Relaxed surfaces of KN4Hf3YC (P63mc)

Miller indices refer to the conventional cell with roughly a = 3.3 Å, c = 29.2 Å. A slab's termination, or an adsorbate's site, needn't be the most stable one. Unless it was free, the lattice is the bulk crystal's, which may come from another functional.

A (0001) slab (4 C, 12 Hf, 4 K, 16 N and 4 Y atoms), relaxed in r2SCAN with the first 30 atoms held:
40
Lattice="3.3064 0 0 0 5.7269 0 0 0 44.6553" pbc="T T F"
N 0 1.909 12.315
N 1.653 4.772 12.315
Y 1.653 0.954 13.73
Y 0 3.818 13.73
N 0 0 15.173
N 1.653 2.863 15.173
Hf 0 1.909 16.557
Hf 1.653 4.772 16.557
C 1.653 0.954 17.732
C 0 3.818 17.732
Hf 0 0 19.259
Hf 1.653 2.863 19.259
N 0 1.909 20.213
N 1.653 4.772 20.213
K 1.653 0.954 22.328
K 0 3.818 22.328
N 0 1.909 24.504
N 1.653 4.772 24.504
Hf 0 0 25.434
Hf 1.653 2.863 25.434
N 1.653 0.954 26.863
N 0 3.818 26.863
Y 0 1.909 28.278
Y 1.653 4.772 28.278
N 0 0 29.72
N 1.653 2.863 29.72
Hf 1.653 0.954 31.105
Hf 0 3.818 31.105
C 0 1.909 32.28
C 1.653 4.772 32.28
K 1.653 4.838 8.022
N 0 3.842 9.943
N 1.653 0.929 9.993
Hf 1.653 2.844 10.837
Hf 0 0.012 10.914
Hf 1.653 2.875 33.786
Hf 0 5.71 33.855
N 0 3.792 34.717
N 1.653 0.98 34.766
K 0 1.966 36.669

A (21-30) slab (20 C, 60 Hf, 20 K, 80 N and 20 Y atoms), relaxed in r2SCAN:
200
Lattice="8.748 0 0 0 29.0953 0 0 0 26.3829" pbc="T T F"
K 3.214 0.049 7.124
N 3.855 11.564 7.473
C 3.2 10.594 7.783
K 3.702 14.678 7.808
Hf 0.26 25.605 7.899
N 0.059 7.802 8.004
Hf 0.161 17.632 8.043
Y 2.189 20.203 8.031
C 1.931 24.335 8.182
N 2.223 4.728 8.306
N 1.747 16.543 8.332
Y 3.864 6.008 8.394
Hf 1.67 8.87 8.431
N 4.087 2.168 8.469
K 7.974 0.145 8.578
N 4.087 26.997 8.562
N 3.836 18.987 8.703
Hf 3.829 23.208 8.684
K 0.222 14.28 8.871
Y 7.444 20.705 8.981
N 5.573 21.998 8.977
Hf 5.76 26.026 8.99
Hf 5.712 3.166 9.142
Y 0.529 5.783 9.052
N 5.616 7.513 9.16
Hf 5.438 11.502 9.177
N 7.457 16.827 9.154
Hf 5.555 17.817 9.171
C 7.719 24.519 9.181
N 7.408 4.439 9.333
N 0.764 26.879 9.317
Hf 7.471 8.589 9.369
N 7.113 12.488 9.382
N 0.776 19.038 9.444
Hf 2.597 3.079 9.543
N 0.811 2.033 9.618
Hf 0.811 23.261 9.713
N 2.573 7.503 9.793
C 0.625 10.026 9.768
Hf 2.747 26.067 9.769
N 2.617 21.925 9.855
Hf 2.522 17.562 9.977
K 4.529 0.055 10.189
N 4.485 4.537 10.227
C 4.513 24.541 10.174
Hf 2.373 11.393 10.299
Y 4.449 20.522 10.337
Hf 4.412 8.613 10.432
N 4.216 12.472 10.427
N 4.432 16.711 10.371
N 6.362 19.174 10.494
Y 6.315 5.894 10.641
Hf 6.405 23.297 10.556
N 6.407 26.99 10.608
N 6.31 2.143 10.729
C 6.142 10.047 10.684
K 6.145 14.609 10.684
Hf 8.359 3.061 10.792
N 8.172 21.907 10.863
N 8.063 7.499 11.045
Hf 7.951 11.517 10.998
Hf 8.297 26.032 10.957
Hf 8.139 17.652 11.111
K 1.46 0.031 11.178
N 1.204 4.564 11.326
Y 1.304 20.445 11.347
N 1.146 12.471 11.449
C 1.377 24.501 11.369
Hf 1.131 8.763 11.533
N 1.214 16.761 11.464
Y 3.034 5.858 11.623
N 3.267 26.986 11.649
N 3.213 2.205 11.739
K 2.985 14.582 11.743
C 3.01 10.028 11.847
N 3.171 19.093 11.807
Hf 3.254 23.311 11.771
Hf 5.019 3.086 12.127
N 5.08 22 12.141
Hf 5.121 26.068 12.095
N 4.893 7.452 12.156
K 7.02 0.037 12.318
Hf 4.886 11.52 12.27
Hf 4.906 17.674 12.32
Y 6.948 20.521 12.444
C 6.992 24.549 12.412
N 6.864 16.75 12.452
N 6.828 4.598 12.612
Hf 6.774 8.79 12.601
N 6.752 12.478 12.563
N 0.14 27.019 12.704
N 0.053 2.152 12.78
Y 8.726 5.904 12.755
K 8.674 14.573 12.831
N 0.026 19.109 12.825
Hf 0.116 23.317 12.825
C 8.633 9.987 12.915
Hf 2.019 26.047 13.039
Hf 1.929 3.091 13.063
N 1.808 7.408 13.196
N 1.941 21.956 13.187
Hf 1.731 11.499 13.344
Hf 1.82 17.638 13.32
C 3.864 24.535 13.468
K 3.823 0.026 13.552
N 3.723 4.561 13.558
Hf 3.633 8.769 13.558
N 3.696 16.699 13.603
Y 3.771 20.452 13.628
N 3.609 12.471 13.679
N 5.669 19.146 13.771
Hf 5.723 23.338 13.782
N 5.745 27.026 13.82
N 5.633 2.202 13.931
Y 5.55 5.974 13.939
C 5.505 10.001 13.971
Hf 7.591 3.127 14.062
K 5.477 14.585 14.065
Hf 7.611 26.067 14.113
N 7.417 7.452 14.242
N 7.604 21.999 14.227
Hf 7.376 11.521 14.288
Hf 7.478 17.633 14.256
C 0.739 24.575 14.536
K 0.765 0.034 14.64
N 0.578 4.546 14.576
Hf 0.496 8.763 14.612
N 0.536 16.753 14.644
N 0.482 12.439 14.734
Y 0.715 20.406 14.76
Hf 2.618 23.31 14.85
N 2.535 2.213 14.919
N 2.603 27.019 14.933
Y 2.445 5.897 15.036
C 2.372 9.954 15.014
N 2.545 19.111 15.057
K 2.29 14.579 15.205
Hf 4.358 3.104 15.272
N 4.434 22.047 15.338
Hf 4.2 11.484 15.426
Hf 4.546 26.064 15.385
N 4.325 7.36 15.52
Hf 4.138 17.609 15.591
K 6.352 0.062 15.699
N 6.187 16.691 15.654
Y 6.182 20.442 15.742
C 6.355 24.595 15.699
Hf 6.093 8.75 15.827
N 6.09 12.442 15.775
N 6.135 4.626 15.889
N 8.065 2.164 16.012
Y 8.048 5.974 16.045
Hf 8.085 23.161 15.95
N 8.281 27.019 15.955
Hf 1.376 25.941 16.084
C 7.985 9.994 16.209
K 7.968 14.602 16.194
N 8.012 19.085 16.156
Hf 1.227 3.015 16.406
N 1.132 7.378 16.528
Hf 1.002 11.519 16.614
N 1.176 22.051 16.59
C 3.124 24.574 16.615
Hf 2.938 8.713 16.67
N 2.938 16.581 16.765
Hf 1.152 17.626 16.84
N 2.973 4.491 16.939
N 5.089 18.987 17.05
Hf 5.026 23.137 17.014
N 5.384 27.036 17.001
N 2.985 12.331 17.066
N 5.04 2.279 17.229
Hf 6.942 3.269 17.212
C 4.778 9.972 17.202
Hf 6.785 17.714 17.241
N 6.882 22.061 17.223
Hf 7.059 26.05 17.206
Y 3.22 20.33 17.331
Y 5.054 6.158 17.402
N 6.924 7.45 17.405
Hf 6.737 11.478 17.393
K 3.528 28.828 17.512
N 8.662 4.439 17.68
Hf 8.668 8.66 17.699
N 8.41 12.45 17.821
K 4.523 14.693 17.805
N 8.41 16.716 17.914
Y 8.633 20.556 17.989
Hf 2.079 23.417 17.951
N 2.002 1.996 18.05
N 1.526 19.276 18.077
C 1.818 9.787 18.201
Hf 3.588 3.084 18.34
Y 1.56 5.655 18.351
N 3.69 22.349 18.379
Hf 3.489 11.058 18.484
K 0.047 0.13 18.575
C 0.549 25.141 18.599
N 8.643 26.112 18.909
K 0.535 14.597 19.259

A (0001) slab (2 C, 6 Hf, 2 K, 8 N and 2 Y atoms), relaxed in r2SCAN with the first 13 atoms held:
20
Lattice="3.3064 0 0 -1.6532 2.8635 0 0 0 42.479" pbc="T T F"
N 0 0 12.997
Hf 1.653 0.954 14.381
C 0 1.909 15.556
Hf 0 0 17.083
N 1.653 0.954 18.037
K 0 1.909 20.151
N 1.653 0.954 22.328
Hf 0 0 23.258
N 0 1.909 24.687
Y 1.653 0.954 26.101
N 0 0 27.544
Hf 0 1.909 28.929
C 1.653 0.954 30.104
N 0 1.909 7.894
Hf 0 0 8.624
N 1.653 0.954 10.181
Y 0 1.909 11.47
Hf 0 0 31.6
N 0 1.909 32.617
K 1.653 0.954 34.571

A (10-17) slab (10 C, 30 Hf, 10 K, 40 N and 10 Y atoms), relaxed in r2SCAN with the first 38 atoms held:
100
Lattice="3.3064 0 0 1.6532 35.3313 0 0 0 28.0634" pbc="T T F"
K 3.306 10.896 11.84
N 1.653 26.008 11.819
N 3.306 31.166 11.895
Hf 3.306 14.537 12.03
C 1.653 22.882 11.984
N 1.653 16.255 12.055
Y 3.306 17.961 12.071
N 1.653 19.691 12.104
Hf 3.306 21.373 12.103
Hf 3.306 24.68 12.064
N 3.306 8.072 12.212
K 3.306 28.291 12.233
N 1.653 13.229 12.288
N 1.653 33.65 12.448
Hf 1.653 3.436 12.496
Hf 3.306 6.203 13.243
Hf 1.653 31.39 13.209
N 1.653 1.213 13.283
C 3.306 3.862 13.949
Y 3.306 34.273 14.036
K 1.653 9.271 14.198
N 3.306 24.383 14.177
C 3.306 21.257 14.342
N 1.653 29.541 14.253
Hf 1.653 12.913 14.388
N 3.306 14.63 14.413
Y 1.653 16.337 14.429
Hf 1.653 23.056 14.422
N 3.306 18.067 14.462
Hf 1.653 19.748 14.461
N 1.653 6.447 14.57
N 3.306 11.605 14.646
K 1.653 26.666 14.591
N 3.306 32.025 14.806
Hf 3.306 1.812 14.854
Hf 1.653 4.578 15.601
Hf 3.306 29.766 15.567
N 1.653 34.92 15.641
Hf 1.653 6.381 7.93
Hf 3.306 9.184 8.646
N 1.653 4.566 8.693
C 3.306 7.107 9.177
K 1.653 12.808 9.167
Y 1.653 2.164 9.341
K 1.653 29.868 9.35
N 3.306 27.462 9.538
N 1.653 32.569 9.628
N 1.653 9.762 9.684
Y 1.653 19.665 9.714
C 3.306 24.402 9.682
Hf 1.653 26.262 9.749
N 3.306 17.807 9.752
N 3.306 21.252 9.801
Hf 1.653 22.978 9.821
N 3.306 14.903 9.931
Hf 1.653 16.268 9.916
N 1.653 0.228 10.132
Hf 3.306 4.936 10.145
Hf 3.306 32.938 10.668
N 3.306 2.883 10.826
Hf 1.653 7.695 10.967
Y 3.306 0.423 11.568
C 1.653 5.538 11.616
Y 1.653 32.644 16.369
C 1.653 2.186 16.49
N 1.653 22.808 16.59
Hf 3.306 18.114 16.719
C 1.653 19.681 16.721
N 3.306 27.961 16.654
N 3.306 4.895 16.786
Hf 3.306 11.283 16.789
N 1.653 13.032 16.788
Y 3.306 14.645 16.77
N 1.653 16.469 16.821
Hf 3.306 21.484 16.777
K 3.306 7.532 16.868
N 1.653 9.997 17.008
K 3.306 25.043 17.046
Hf 1.653 -0.003 17.139
C 3.306 1.742 17.338
N 1.653 30.46 17.357
N 3.306 33.35 17.827
Hf 1.653 28.34 17.931
Hf 3.306 3.729 18.485
Y 3.306 31.154 18.808
Hf 1.653 16.487 18.949
Hf 1.653 19.726 18.897
N 3.306 21.084 18.92
C 3.306 18.027 18.976
Hf 1.653 9.766 19.095
N 3.306 11.553 19.068
N 3.306 14.935 19.098
Y 1.653 13.098 19.194
N 1.653 26.479 19.277
N 3.306 28.913 19.422
N 1.653 4.147 19.491
N 3.306 8.631 19.492
K 1.653 23.124 19.662
Hf 3.306 27.144 20.257
K 1.653 6.583 20.499

A (10-16) slab (10 C, 30 Hf, 10 K, 40 N and 10 Y atoms), relaxed in r2SCAN with the first 40 atoms held:
100
Lattice="3.3064 0 0 0 33.7892 0 0 0 28.8075" pbc="T T F"
N 1.653 26.629 11.987
N 1.653 0.507 12.08
K 0 28.935 12.24
Hf 1.653 8.427 12.323
Hf 0 25.322 12.323
C 1.653 23.522 12.369
Hf 0 22.025 12.593
N 0 3.453 12.711
N 1.653 20.347 12.711
Y 0 18.619 12.8
N 1.653 16.916 12.902
Hf 0 15.201 12.998
Hf 1.653 32.095 12.998
K 0 11.555 13.062
C 1.653 6.142 13.191
N 1.653 13.914 13.346
Y 0 1.239 13.621
N 0 8.763 13.63
Hf 1.653 4.159 14.237
N 1.653 30.323 14.168
N 0 25.173 14.452
N 0 32.84 14.546
K 1.653 27.479 14.706
Hf 0 6.971 14.789
C 0 22.066 14.835
Hf 1.653 23.866 14.789
Hf 1.653 20.569 15.059
N 1.653 1.997 15.177
N 0 18.891 15.177
Y 1.653 17.163 15.265
N 0 15.46 15.368
K 1.653 10.099 15.527
Hf 1.653 13.745 15.463
Hf 0 30.639 15.463
C 0 4.686 15.657
N 0 12.458 15.812
N 1.653 7.307 16.096
Y 1.653 33.573 16.087
N 0 28.867 16.634
Hf 0 2.703 16.703
N 0 6.197 8.119
Y 0 4.032 8.711
Hf 1.653 6.769 9.17
K 1.653 30.266 9.23
N 1.653 32.947 9.38
N 0 27.907 9.597
N 0 2.109 9.665
Hf 1.653 26.728 9.903
Hf 0 9.72 10.023
C 0 24.873 9.967
N 1.653 4.889 10.209
K 1.653 13.298 10.241
Hf 1.653 23.464 10.206
Y 1.653 20.153 10.329
N 0 21.742 10.306
Hf 0 33.44 10.366
N 0 18.303 10.497
C 0 7.763 10.69
Hf 1.653 16.782 10.768
N 0 15.421 10.878
Y 1.653 2.485 11.05
N 1.653 10.324 11.061
Hf 0 5.452 11.808
N 0 31.739 11.795
N 1.653 23.734 16.962
Hf 0 22.436 17.249
K 0 25.952 17.224
N 1.653 31.335 17.159
Hf 1.653 5.537 17.263
C 1.653 20.634 17.321
Hf 0 19.075 17.428
N 1.653 17.438 17.645
Y 0 15.625 17.723
N 0 0.541 17.788
N 1.653 14.008 17.856
Hf 1.653 29.208 17.867
C 1.653 3.35 17.975
K 0 8.622 18.042
Hf 0 12.278 17.953
N 1.653 10.996 18.216
N 0 5.899 18.649
Y 0 31.913 18.649
Hf 1.653 1.497 19.285
N 1.653 27.369 19.264
C 0 0.241 19.353
N 0 22.171 19.415
N 0 29.774 19.385
Hf 1.653 20.825 19.491
Hf 0 4.051 19.59
C 0 19.124 19.689
Hf 1.653 17.593 19.77
N 0 16.035 20.026
K 1.653 24.266 20.037
N 0 12.625 20.215
Y 1.653 14.201 20.245
Hf 0 28.034 20.245
Hf 1.653 10.824 20.292
N 1.653 3.201 20.538
N 0 9.647 20.61
K 1.653 7.424 20.911
